Relaxed structures from a DFT study of these cases:
- bis(ethylbenzene)molybdenum adsorbed on a full inhibitor layer of ethanol (bound by EtOH → C2H5O* + ½ H2; 6.7 per nm²) on bare W(110)
- the reaction Mo(PhEt)2 → C16H19Mo* + H* (by C-H scission; Mo(PhEt)2 = bis(ethylbenzene)molybdenum) at a full inhibitor layer of ethanol (bound by EtOH → C2H5O* + ½ H2; 6.7 per nm²) on bare W(110)
- the reaction [C2H5O]* + Mo(PhEt)2 → [C2H5O]Mo(PhEt)* + PhEt (Mo(PhEt)2 = bis(ethylbenzene)molybdenum) at a full inhibitor layer of ethanol (bound by EtOH → C2H5O* + ½ H2; 6.7 per nm²) on bare W(110)
- bis(ethylbenzene)molybdenum adsorbed on a full inhibitor layer of ethanol (bound by EtOH → C2H5O* + ½ H2; 6.7 per nm²), less one molecule per cell, on bare W(110)
- the reaction Mo(PhEt)2 → C16H19Mo* + H* (by C-H scission; Mo(PhEt)2 = bis(ethylbenzene)molybdenum) at a full inhibitor layer of ethanol (bound by EtOH → C2H5O* + ½ H2; 6.7 per nm²), less one molecule per cell, on bare W(110)
- the reaction [C2H5O]* + Mo(PhEt)2 → [C2H5O]Mo(PhEt)* + PhEt (Mo(PhEt)2 = bis(ethylbenzene)molybdenum) at a full inhibitor layer of ethanol (bound by EtOH → C2H5O* + ½ H2; 6.7 per nm²), less one molecule per cell, on bare W(110)

They can include metastable forms and reference structures, such as a clean host or a free molecule. Learned potentials proposed many of the starting structures, and made any amorphous part.

A slab (C34H65MoO9W84), relaxed in r2SCAN+rVV10 with the first 42 atoms held:
193
Lattice="12.9382 0 0 -5.9863 11.47 0 0 0 32.5" pbc="T T F"
W 3.862 0.273 6
W 11.586 0.819 6
W 6.373 1.365 6
W 1.159 1.912 6
W 8.883 2.458 6
W 3.669 3.004 6
W -1.545 3.55 6
W 6.179 4.096 6
W 0.965 4.643 6
W 8.69 5.189 6
W 3.476 5.735 6
W -1.738 6.281 6
W 5.986 6.827 6
W 0.772 7.374 6
W 8.497 7.92 6
W 3.283 8.466 6
W -1.931 9.012 6
W 5.793 9.558 6
W 0.579 10.104 6
W -4.635 10.651 6
W 3.09 11.197 6
W 0 0 8.235
W 7.724 0.546 8.235
W 2.51 1.092 8.235
W 10.235 1.639 8.235
W 5.021 2.185 8.235
W -0.193 2.731 8.235
W 7.531 3.277 8.235
W 2.317 3.823 8.235
W 10.042 4.37 8.235
W 4.828 4.916 8.235
W -0.386 5.462 8.235
W 7.338 6.008 8.235
W 2.124 6.554 8.235
W -3.09 7.101 8.235
W 4.635 7.647 8.235
W -0.579 8.193 8.235
W 7.145 8.739 8.235
W 1.931 9.285 8.235
W -3.283 9.832 8.235
W 4.441 10.378 8.235
W -0.772 10.924 8.235
W 3.285 8.476 10.444
W 3.864 0.283 10.478
W 11.582 0.808 10.478
W 6.376 1.389 10.472
W 1.158 1.914 10.47
W 8.885 2.474 10.46
W 3.674 3.017 10.497
W -1.545 3.544 10.472
W 6.184 4.098 10.484
W 0.967 4.65 10.468
W 8.703 5.195 10.485
W 3.491 5.76 10.477
W -1.731 6.294 10.467
W 5.999 6.833 10.459
W 0.77 7.38 10.473
W 8.506 7.912 10.493
W -1.93 9.012 10.483
W 5.773 9.528 10.519
W 0.567 10.101 10.457
W -4.647 10.639 10.481
W 3.091 11.199 10.472
W 7.722 0.608 12.528
W 2.435 1.024 12.597
W -0.231 2.659 12.605
W 10.097 4.368 12.572
W 4.816 4.956 12.565
W 2.179 6.544 12.56
W 7.093 8.643 12.625
W 4.299 10.366 12.647
W -0.831 10.952 12.634
W 0.099 0.045 12.685
W 10.276 1.667 12.697
W 7.488 3.284 12.708
W 2.363 3.899 12.718
W -0.316 5.483 12.661
W 7.397 6.035 12.678
W -3.051 7.083 12.7
W -0.503 8.138 12.664
W 1.922 9.354 12.652
W -3.165 9.843 12.668
W 5.084 2.217 12.767
W 4.636 7.692 12.901
O 3.173 2.358 14.039
O 0.409 3.972 14.128
O 7.151 10.022 14.17
O 10.589 0.215 14.277
O 5.27 0.709 14.35
O 7.346 4.683 14.348
O -3.243 8.516 14.313
O 0.733 8.816 14.327
O 4.585 7.637 14.828
H 1.616 7.06 14.996
H 1.087 11.433 14.993
H -1.464 9.062 15.215
C 6.289 0.653 15.347
H 9.203 4.639 15.27
H 6.738 1.645 15.45
H 5.228 5.753 15.355
C 1.11 7.963 15.4
H 2.923 11.3 15.398
C 3.086 2.177 15.468
C -0.067 3.738 15.471
H -1.153 3.891 15.453
C 8.16 4.931 15.488
C -2.468 8.722 15.501
C 9.951 0.126 15.553
C 7.04 9.861 15.579
H 3.369 1.142 15.665
H 9.599 2.237 15.689
H 2.038 2.309 15.741
H 0.111 2.682 15.697
H 8.167 6.012 15.666
H -1.987 6.646 15.738
H -0.159 0.496 15.831
C 4.682 6.612 15.778
H 6.021 9.524 15.794
H 5.025 3.005 15.901
H 3.713 4.174 15.921
H 0.192 7.615 15.884
H 2.945 8.947 15.895
H 7.726 9.057 15.868
H 3.662 6.267 16.008
H -2.94 9.539 16.063
H 4.449 10.793 16.117
C 3.981 3.153 16.184
H -4.511 11.394 16.183
C 10.025 1.437 16.302
H 1.689 4.644 16.332
C -2.403 7.466 16.333
C -5.571 11.155 16.285
H 0.243 5.661 16.394
C 2.01 8.67 16.383
H 11.055 1.703 16.546
H 7.625 3.12 16.535
C 0.607 4.639 16.476
H -0.668 10.629 16.569
C 5.752 0.155 16.673
C 7.627 4.197 16.701
H -3.393 7.177 16.684
H 1.523 9.562 16.782
H 6.608 4.515 16.926
H 6.418 7.312 16.851
C 5.366 7.091 17.044
H 4.995 0.827 17.078
H 9.457 1.366 17.234
H -1.778 7.63 17.215
H 2.239 8.002 17.218
H 3.882 3.028 17.266
H 7.113 11.095 17.346
H 6.57 0.101 17.397
H 4.883 7.995 17.423
H 0.394 4.278 17.484
H 8.256 4.404 17.571
H 5.31 6.322 17.819
H -2.485 4.939 18.024
H 7.353 8.989 18.325
C 8.281 8.691 18.796
H -3.806 10.691 18.808
H 7.719 6.598 18.924
C -2.072 4.842 19.031
H -1.104 5.346 19.033
C 8.488 7.331 19.142
C -3.651 9.651 19.069
H -1.905 3.781 19.231
C -2.455 9.252 19.711
C -3.256 6.917 19.783
H -1.691 9.987 19.938
H 8.986 4.931 20.108
C 9.939 5.467 20.077
C -2.266 7.895 20.076
H -1.353 7.593 20.579
Mo -4.211 8.594 21.018
H -2.547 5.369 21.069
H 5.756 8.223 21.607
H 6.489 10.612 21.564
H 6.437 5.862 21.828
C 6.707 8.505 22.045
C 7.122 9.861 22.023
H -4.237 11.259 22.536
H 7.932 5.412 22.632
C 7.531 7.503 22.626
C -4.567 10.227 22.575
C 7.066 6.076 22.697
C 8.778 7.886 23.182
C -3.733 9.238 23.15
H -3.52 7.128 23.62
H -2.77 9.511 23.565
H 5.952 4.757 24.024
C 6.29 5.794 23.985
H 5.413 6.44 24.058
H 6.913 5.983 24.86

A slab (C34H65MoO9W84), relaxed in r2SCAN+rVV10 with the first 42 atoms held:
193
Lattice="12.9382 0 0 -5.9863 11.47 0 0 0 32.5" pbc="T T F"
W 3.862 0.273 6
W 11.586 0.819 6
W 6.373 1.365 6
W 1.159 1.912 6
W 8.883 2.458 6
W 3.669 3.004 6
W -1.545 3.55 6
W 6.179 4.096 6
W 0.965 4.643 6
W 8.69 5.189 6
W 3.476 5.735 6
W -1.738 6.281 6
W 5.986 6.827 6
W 0.772 7.374 6
W 8.497 7.92 6
W 3.283 8.466 6
W -1.931 9.012 6
W 5.793 9.558 6
W 0.579 10.104 6
W -4.635 10.651 6
W 3.09 11.197 6
W 0 0 8.235
W 7.724 0.546 8.235
W 2.51 1.092 8.235
W 10.235 1.639 8.235
W 5.021 2.185 8.235
W -0.193 2.731 8.235
W 7.531 3.277 8.235
W 2.317 3.823 8.235
W 10.042 4.37 8.235
W 4.828 4.916 8.235
W -0.386 5.462 8.235
W 7.338 6.008 8.235
W 2.124 6.554 8.235
W -3.09 7.101 8.235
W 4.635 7.647 8.235
W -0.579 8.193 8.235
W 7.145 8.739 8.235
W 1.931 9.285 8.235
W -3.283 9.832 8.235
W 4.441 10.378 8.235
W -0.772 10.924 8.235
W 5.989 6.84 10.45
W 3.869 0.277 10.493
W 11.58 0.813 10.488
W 6.362 1.371 10.477
W 1.167 1.914 10.46
W 8.888 2.476 10.465
W 3.673 3.013 10.495
W -1.537 3.552 10.48
W 6.182 4.088 10.478
W 0.966 4.647 10.478
W 8.707 5.202 10.483
W 3.489 5.753 10.454
W -1.736 6.28 10.47
W 0.76 7.359 10.483
W 8.509 7.912 10.472
W 3.28 8.473 10.486
W -1.938 9.009 10.473
W 5.772 9.529 10.513
W 0.572 10.086 10.461
W -4.646 10.647 10.456
W 3.096 11.198 10.472
W 7.716 0.555 12.526
W 0.081 0.059 12.614
W 2.433 1.021 12.602
W -0.249 2.694 12.645
W 2.392 3.877 12.619
W 10.007 4.414 12.641
W 4.861 4.965 12.572
W 7.36 6.051 12.625
W 2.114 6.507 12.598
W -0.54 8.152 12.625
W 7.117 8.668 12.583
W 1.987 9.359 12.639
W 10.247 1.658 12.699
W 7.458 3.215 12.659
W -0.433 5.388 12.72
W -3.045 7.174 12.715
W -3.218 9.864 12.656
W -0.799 10.914 12.694
W 5.094 2.18 12.815
W 4.358 10.392 12.76
W 4.603 7.619 12.871
O 3.065 2.406 14.044
O 1.182 7.954 14.025
O 6.333 10.093 13.999
O 8.279 4.601 14.06
O -0.046 3.994 14.343
O 10.332 0.35 14.36
O 5.139 0.709 14.405
O -3.309 8.554 14.36
O 4.473 7.698 14.815
H -1.449 9.002 15.132
H 2.516 11.415 15.192
H 6.839 1.403 15.333
H -1.872 3.845 15.282
C 2.721 2.323 15.441
H 4.782 5.775 15.438
C 1.228 7.544 15.412
C 6.571 9.885 15.417
H 0.596 11.128 15.387
C 9.522 0.182 15.513
C 6.081 0.623 15.475
H 1.629 2.265 15.49
C -0.814 3.639 15.495
C 8.33 4.869 15.482
H 2.107 6.901 15.518
C -2.469 8.773 15.491
H 7.347 9.113 15.495
H -0.73 2.555 15.629
H 8.298 5.957 15.584
H 0.331 6.944 15.575
H 1.031 -0.001 15.734
H 6.256 4.418 15.728
C 5.047 6.799 15.736
H 6.144 6.868 15.677
H 3.14 1.387 15.813
H 9.312 2.285 15.763
H 2.795 4.44 15.805
H -2.166 6.688 15.83
H 5.641 9.484 15.823
H 12.274 0.477 15.906
H 9.303 4.53 15.85
H -2.833 9.673 16.005
H 4.327 3.601 16.078
H 3.908 10.774 16.058
C 7.005 11.152 16.105
C 3.244 3.521 16.191
C 7.2 4.212 16.229
H 2.198 9.304 16.159
H 7.328 3.132 16.285
H 0.422 9.338 16.301
C 9.543 1.416 16.383
C -2.465 7.57 16.404
C 1.309 8.706 16.365
C -0.349 4.361 16.739
H -0.497 5.437 16.654
C 5.434 0.736 16.838
H -3.45 7.393 16.838
H 10.518 1.571 16.85
H 0.706 4.17 16.936
H 5.012 1.725 17.015
H -1.341 11.457 16.957
C 4.571 7.069 17.15
H 8.793 1.336 17.173
H 7.161 4.611 17.247
H 3.489 6.955 17.233
H -1.759 7.715 17.227
H 7.064 10.979 17.184
H 3.009 3.427 17.255
H 1.379 8.324 17.388
H 4.831 8.081 17.467
H 6.19 0.55 17.607
H -0.929 4.011 17.599
H 7.159 8.452 17.732
H 5.041 6.362 17.84
H -3.933 10.132 17.957
H 4.573 10.642 18.187
C 7.742 8.501 18.645
H -0.948 9.526 18.602
H 2.147 10.894 18.692
C -4.148 9.449 18.773
H 12.179 0.766 19.094
H 3.996 9.282 19.14
C 4.193 10.357 19.173
H -2.428 11.366 19.443
H 9.04 0.709 19.508
C 2.89 11.1 19.466
H 6.644 6.907 19.627
C -0.908 9.843 19.646
C 7.458 7.617 19.712
H -0.076 10.54 19.754
C 12.185 0.2 20.02
C -3.377 9.529 19.959
C -2.228 10.49 20.068
C 5.247 10.634 20.206
H -0.696 8.961 20.255
H 2.475 10.787 20.427
Mo 7.349 9.758 20.508
H 0.927 1.288 20.866
C 8.213 7.692 20.908
C 0.202 0.499 21.025
C -3.68 8.643 21.026
H -2.152 10.846 21.1
C 5.272 9.896 21.418
H 4.558 9.092 21.565
H 7.982 7.035 21.738
H -3.114 8.711 21.949
C -5.781 11.235 22.235
C 6.22 10.193 22.431
H -5.047 11.455 23.002
H 6.23 9.618 23.349

A slab (C18H45O9W84), relaxed in r2SCAN+rVV10 with the first 42 atoms held:
156
Lattice="12.9382 0 0 -5.9863 11.47 0 0 0 25" pbc="T T F"
W 3.862 0.273 6
W 11.586 0.819 6
W 6.373 1.365 6
W 1.159 1.912 6
W 8.883 2.458 6
W 3.669 3.004 6
W -1.545 3.55 6
W 6.179 4.096 6
W 0.965 4.643 6
W 8.69 5.189 6
W 3.476 5.735 6
W -1.738 6.281 6
W 5.986 6.827 6
W 0.772 7.374 6
W 8.497 7.92 6
W 3.283 8.466 6
W -1.931 9.012 6
W 5.793 9.558 6
W 0.579 10.104 6
W -4.635 10.651 6
W 3.09 11.197 6
W 0 0 8.235
W 7.724 0.546 8.235
W 2.51 1.092 8.235
W 10.235 1.639 8.235
W 5.021 2.185 8.235
W -0.193 2.731 8.235
W 7.531 3.277 8.235
W 2.317 3.823 8.235
W 10.042 4.37 8.235
W 4.828 4.916 8.235
W -0.386 5.462 8.235
W 7.338 6.008 8.235
W 2.124 6.554 8.235
W -3.09 7.101 8.235
W 4.635 7.647 8.235
W -0.579 8.193 8.235
W 7.145 8.739 8.235
W 1.931 9.285 8.235
W -3.283 9.832 8.235
W 4.441 10.378 8.235
W -0.772 10.924 8.235
W 5.988 6.84 10.449
W 3.871 0.279 10.49
W 11.579 0.813 10.489
W 6.362 1.371 10.476
W 1.167 1.915 10.456
W 8.889 2.476 10.465
W 3.674 3.014 10.494
W -1.537 3.552 10.48
W 6.182 4.089 10.478
W 0.965 4.647 10.478
W 8.707 5.203 10.485
W 3.489 5.754 10.454
W -1.736 6.281 10.473
W 0.759 7.359 10.485
W 8.509 7.911 10.472
W 3.281 8.473 10.488
W -1.937 9.008 10.473
W 5.772 9.528 10.515
W 0.573 10.085 10.462
W -4.646 10.647 10.453
W 3.096 11.199 10.472
W 7.717 0.555 12.526
W 0.083 0.061 12.611
W 2.434 1.024 12.598
W -0.248 2.691 12.641
W 2.393 3.876 12.616
W 10.004 4.414 12.64
W 4.86 4.968 12.573
W 7.356 6.049 12.627
W 2.111 6.507 12.598
W -0.547 8.152 12.635
W 7.118 8.666 12.584
W 1.987 9.36 12.637
W -3.219 9.87 12.644
W 10.246 1.657 12.706
W 7.459 3.213 12.657
W -0.438 5.389 12.727
W -3.047 7.176 12.72
W -0.8 10.913 12.693
W 5.095 2.179 12.816
W 4.359 10.396 12.762
W 4.604 7.619 12.877
O 3.071 2.406 14.041
O 1.181 7.96 14.025
O 6.341 10.093 13.998
O 8.278 4.598 14.056
O -0.059 3.98 14.339
O -3.378 8.597 14.347
O 10.341 0.345 14.371
O 5.142 0.703 14.404
O 4.476 7.737 14.817
H -1.872 3.62 15.243
H -1.555 9.004 15.214
H 2.532 11.38 15.209
H 6.862 1.371 15.316
C 2.72 2.324 15.437
C 1.241 7.548 15.411
C 6.583 9.877 15.414
H 0.588 11.102 15.381
C 9.539 0.151 15.527
C 6.091 0.606 15.468
H 1.63 2.238 15.477
C -0.804 3.62 15.5
C 8.339 4.841 15.48
H 4.752 5.846 15.546
H 2.163 6.97 15.523
C -2.611 8.89 15.511
H 7.299 9.05 15.491
H 8.338 5.927 15.599
H 0.386 6.886 15.561
H -4.87 11.405 15.622
H 6.251 4.461 15.72
H 6.139 6.922 15.708
H 3.16 1.403 15.819
H 9.243 2.239 15.839
H -0.545 2.585 15.753
H 2.748 4.446 15.773
H 9.302 4.465 15.839
C 5.042 6.879 15.782
H 5.635 9.549 15.836
H -2.942 9.864 15.894
H 12.406 0.468 15.98
H 4.286 3.639 16.103
H -2.483 6.844 16.114
H 3.937 10.741 16.058
C 7.123 11.112 16.083
H 7.275 3.12 16.235
C 3.202 3.541 16.185
C 7.187 4.205 16.213
H 2.076 9.367 16.179
H 0.301 9.28 16.288
C 9.555 1.368 16.419
C 1.227 8.71 16.367
H -0.873 5.549 16.457
C -2.771 7.804 16.548
C -0.515 4.54 16.664
C 5.455 0.739 16.835
H 10.55 1.558 16.824
H 0.555 4.587 16.874
H -3.805 7.733 16.895
H 4.659 0.002 16.967
H 5.046 1.735 17.004
H -5.648 10.909 17.145
H 2.936 3.456 17.242
H 7.163 4.574 17.243
C 4.585 7.236 17.185
H 8.862 1.234 17.255
H 3.504 7.125 17.287
H -2.13 8.005 17.411
H 1.305 8.329 17.389
H 4.844 8.266 17.439
H 6.215 0.553 17.599
H -1.027 4.176 17.559
H 5.063 6.573 17.911

A slab (C18H45O9W84), relaxed in r2SCAN+rVV10 with the first 42 atoms held:
156
Lattice="12.9382 0 0 -5.9863 11.47 0 0 0 25" pbc="T T F"
W 3.862 0.273 6
W 11.586 0.819 6
W 6.373 1.365 6
W 1.159 1.912 6
W 8.883 2.458 6
W 3.669 3.004 6
W -1.545 3.55 6
W 6.179 4.096 6
W 0.965 4.643 6
W 8.69 5.189 6
W 3.476 5.735 6
W -1.738 6.281 6
W 5.986 6.827 6
W 0.772 7.374 6
W 8.497 7.92 6
W 3.283 8.466 6
W -1.931 9.012 6
W 5.793 9.558 6
W 0.579 10.104 6
W -4.635 10.651 6
W 3.09 11.197 6
W 0 0 8.235
W 7.724 0.546 8.235
W 2.51 1.092 8.235
W 10.235 1.639 8.235
W 5.021 2.185 8.235
W -0.193 2.731 8.235
W 7.531 3.277 8.235
W 2.317 3.823 8.235
W 10.042 4.37 8.235
W 4.828 4.916 8.235
W -0.386 5.462 8.235
W 7.338 6.008 8.235
W 2.124 6.554 8.235
W -3.09 7.101 8.235
W 4.635 7.647 8.235
W -0.579 8.193 8.235
W 7.145 8.739 8.235
W 1.931 9.285 8.235
W -3.283 9.832 8.235
W 4.441 10.378 8.235
W -0.772 10.924 8.235
W 8.887 2.459 10.446
W 3.858 0.266 10.498
W 11.577 0.803 10.482
W 6.376 1.374 10.459
W 1.162 1.908 10.484
W 3.66 3.001 10.483
W -1.546 3.545 10.475
W 6.185 4.107 10.457
W 0.959 4.635 10.481
W 8.697 5.195 10.475
W 3.485 5.756 10.477
W -1.728 6.295 10.469
W 5.993 6.837 10.467
W 0.764 7.367 10.48
W 8.502 7.912 10.474
W 3.284 8.474 10.473
W -1.934 9.009 10.483
W 5.766 9.525 10.522
W 0.569 10.083 10.463
W -4.637 10.649 10.472
W 3.093 11.181 10.479
W 7.71 0.556 12.518
W 10.032 4.382 12.544
W 0.06 0.051 12.623
W 5.096 2.213 12.629
W -0.302 2.695 12.646
W 4.807 4.881 12.575
W 2.124 6.471 12.573
W 7.088 8.662 12.594
W -3.229 9.85 12.649
W 2.406 1.028 12.698
W 10.243 1.658 12.688
W 7.488 3.271 12.68
W 2.412 3.811 12.689
W -0.354 5.452 12.704
W 7.354 6.037 12.661
W -3.098 7.101 12.689
W -0.541 8.148 12.662
W 1.92 9.323 12.675
W -0.809 10.948 12.668
W 4.317 10.36 12.753
W 4.578 7.614 12.887
O 6.36 10.108 14.047
O 10.163 0.335 14.331
O 4.923 0.911 14.262
O 2.488 2.441 14.283
O -0.239 4.048 14.305
O 7.259 4.658 14.306
O -3.402 8.52 14.316
O 0.732 8.716 14.325
O 4.528 7.589 14.821
H 8.188 0.192 14.952
H 10.788 3.815 15.023
H 1.565 6.924 14.994
H 6.673 1.512 15.156
H 0.752 2.001 15.273
H -1.594 8.561 15.324
H -4.985 10.102 15.32
C 9.21 0.236 15.381
C 5.657 1.205 15.449
C -1.119 3.889 15.411
H 9.024 4.495 15.359
C 1.046 7.823 15.392
C 6.877 9.929 15.389
C 1.76 2.36 15.51
C 8.006 4.88 15.5
H 6.251 6.716 15.481
C -2.652 8.792 15.501
H 4.81 5.707 15.584
H 6.708 8.881 15.649
H 8.101 5.96 15.651
C 5.184 6.734 15.73
H -2.708 9.869 15.693
H 9.198 2.329 15.805
H 0.104 7.466 15.813
H 0.056 10.608 15.806
H 5.187 2.077 15.917
H -0.906 2.925 15.887
H 1.683 3.371 15.921
H -1.26 5.96 15.896
H 3.365 10.744 15.88
H 2.552 0.436 16.006
H 12.316 0.418 16.061
H 2.875 8.717 16.052
C 9.343 1.39 16.341
C 5.695 0.009 16.367
C -0.985 5.026 16.39
C 6.26 10.854 16.401
C 2.409 1.409 16.483
H 7.243 3.154 16.538
H -3.122 6.941 16.502
C 1.889 8.485 16.452
H 5.215 10.612 16.588
C 7.335 4.228 16.689
C -3.192 8.014 16.681
H 10.33 1.402 16.805
H 3.375 1.775 16.828
H 6.337 4.634 16.846
H 0.041 5.112 16.758
H 1.413 9.391 16.826
H -1.277 11.258 16.78
H -4.238 8.263 16.872
H 8.592 1.313 17.131
H 6.382 0.19 17.197
H -1.651 4.871 17.242
C 4.99 7.173 17.17
H 2.01 7.797 17.291
H 5.213 8.237 17.284
H 6.81 10.755 17.342
H 1.761 1.281 17.354
H 3.97 7.004 17.51
H 7.929 4.397 17.591
H -2.609 8.25 17.576
H 5.664 6.614 17.822

A slab (C34H65MoO9W84), relaxed in r2SCAN+rVV10 with the first 42 atoms held:
193
Lattice="12.9382 0 0 -5.9863 11.47 0 0 0 32.5" pbc="T T F"
W 3.862 0.273 6
W 11.586 0.819 6
W 6.373 1.365 6
W 1.159 1.912 6
W 8.883 2.458 6
W 3.669 3.004 6
W -1.545 3.55 6
W 6.179 4.096 6
W 0.965 4.643 6
W 8.69 5.189 6
W 3.476 5.735 6
W -1.738 6.281 6
W 5.986 6.827 6
W 0.772 7.374 6
W 8.497 7.92 6
W 3.283 8.466 6
W -1.931 9.012 6
W 5.793 9.558 6
W 0.579 10.104 6
W -4.635 10.651 6
W 3.09 11.197 6
W 0 0 8.235
W 7.724 0.546 8.235
W 2.51 1.092 8.235
W 10.235 1.639 8.235
W 5.021 2.185 8.235
W -0.193 2.731 8.235
W 7.531 3.277 8.235
W 2.317 3.823 8.235
W 10.042 4.37 8.235
W 4.828 4.916 8.235
W -0.386 5.462 8.235
W 7.338 6.008 8.235
W 2.124 6.554 8.235
W -3.09 7.101 8.235
W 4.635 7.647 8.235
W -0.579 8.193 8.235
W 7.145 8.739 8.235
W 1.931 9.285 8.235
W -3.283 9.832 8.235
W 4.441 10.378 8.235
W -0.772 10.924 8.235
W 8.885 2.461 10.446
W 3.863 0.266 10.484
W 11.576 0.803 10.476
W 6.376 1.377 10.464
W 1.161 1.913 10.472
W 3.677 3.012 10.491
W -1.548 3.545 10.478
W 6.186 4.108 10.468
W 0.955 4.635 10.482
W 8.694 5.198 10.473
W 3.486 5.763 10.477
W -1.725 6.294 10.467
W 5.978 6.823 10.485
W 0.764 7.374 10.48
W 8.501 7.91 10.472
W 3.29 8.473 10.464
W -1.934 9.005 10.483
W 5.769 9.52 10.525
W 0.57 10.085 10.464
W -4.638 10.644 10.461
W 3.09 11.179 10.48
W 7.712 0.552 12.52
W 10.046 4.386 12.537
W 0.048 0.041 12.597
W 2.419 1.019 12.637
W 7.337 6.028 12.642
W 2.144 6.523 12.554
W 7.116 8.676 12.595
W -3.228 9.844 12.642
W 10.235 1.653 12.686
W 5.112 2.205 12.654
W -0.328 2.678 12.655
W 7.504 3.27 12.679
W 2.372 3.796 12.664
W 4.77 4.857 12.736
W -0.385 5.452 12.718
W -3.079 7.111 12.692
W -0.545 8.153 12.675
W 1.913 9.311 12.692
W 4.31 10.356 12.738
W -0.813 10.952 12.669
W 4.589 7.598 12.897
H 1.451 5.256 13.693
O 6.457 10.137 14.085
O 2.376 2.383 14.228
O 10.171 0.321 14.317
O 5.002 0.884 14.303
O -0.25 3.952 14.331
O 7.441 4.679 14.322
O -3.45 8.52 14.329
O 0.687 8.765 14.344
O 4.788 7.721 14.814
C 4.415 4.246 14.923
H 2.263 11.46 14.996
H 4.327 3.172 15.086
H 9.354 4.511 15.062
H 6.82 1.325 15.156
H 0.754 1.62 15.199
H 10.862 3.598 15.198
H 5.435 4.499 15.235
H 1.272 6.969 15.196
H -4.862 10.695 15.203
C 8.407 5.005 15.321
H 8.597 6.081 15.282
H -1.63 8.659 15.298
C 9.258 0.199 15.399
H 6.755 7.486 15.365
C 7.083 10.275 15.386
C 5.797 1.075 15.473
C 1.717 2.079 15.455
C -1.042 3.805 15.499
C 0.988 7.986 15.508
C -2.693 8.826 15.505
H 3.026 0.411 15.572
H 2.376 4.616 15.609
H 3.38 6.017 15.569
H 8.99 2.297 15.653
C 5.747 7.246 15.738
H 2.998 8.687 15.731
H -2.81 9.894 15.708
C 3.393 4.949 15.826
H -1.214 5.917 15.775
H 5.697 6.158 15.768
H 7.217 9.275 15.791
H 0.035 10.44 15.784
H 12.131 0.665 15.933
H 5.412 1.951 16.003
H -0.698 2.919 16.042
H 1.527 3.002 16.005
H 3.544 10.779 15.967
H 0.064 7.895 16.092
C 2.573 1.131 16.255
C 9.26 1.433 16.262
C 2.083 8.627 16.321
C 6.305 11.138 16.34
C -0.936 5.037 16.362
C -0.221 11.327 16.363
H -2.96 6.961 16.573
H 5.334 10.711 16.573
H 10.244 1.61 16.699
H 7.581 3.579 16.713
C 7.958 4.603 16.708
H 0.087 5.168 16.723
C -3.145 8.026 16.707
H 1.793 9.62 16.657
H 3.362 1.662 16.79
H -1.207 11.185 16.808
H -4.21 8.169 16.906
H 1.967 0.587 16.979
H 8.535 1.329 17.074
H 7.173 5.261 17.079
C 5.52 7.79 17.131
H -1.6 4.962 17.228
H 2.295 8.024 17.205
H 5.553 8.877 17.159
H 0.501 11.442 17.175
H 5.425 3.752 17.349
C 3.63 4.94 17.333
H 6.865 11.215 17.276
H 8.804 4.658 17.399
H 4.556 7.468 17.519
H -2.587 8.356 17.589
H 1.827 6.062 17.747
H 6.291 7.406 17.805
H 0.354 2.001 17.906
C 4.794 4.409 17.93
C 2.766 5.71 18.158
H -0.417 3.354 18.714
H 2.412 0.97 18.84
H 11.124 1.276 18.915
C 0.061 2.385 18.886
C 5.21 4.818 19.228
C 3.177 6.158 19.443
C 12.005 1.424 19.542
Mo 3.167 3.918 19.532
C 2.408 1.731 19.606
H 6.141 4.448 19.642
H 12.465 0.449 19.715
C 1.285 2.581 19.732
C 4.427 5.743 19.957
H 2.54 6.817 20.023
H 4.396 1.217 20.321
C 3.54 1.867 20.448
H 11.676 1.809 20.509
C 1.298 3.577 20.749
H 0.449 4.243 20.86
H 4.746 6.073 20.939
C 3.52 2.833 21.485
C 2.398 3.675 21.64
H 4.381 2.957 22.132
H 2.405 4.446 22.404
